Relaxed crystal structures

TiSn2 (Fddd), relaxed in r2SCAN:
{"group": "Fddd", "origin": 2, "cell": {"a": 5.574, "b": 9.379, "c": 9.6}, "sites": [["Ti", "8a", 0.125, 0.125, 0.125], ["Sn", "16f", 0.125, 0.4493, 0.125]]}
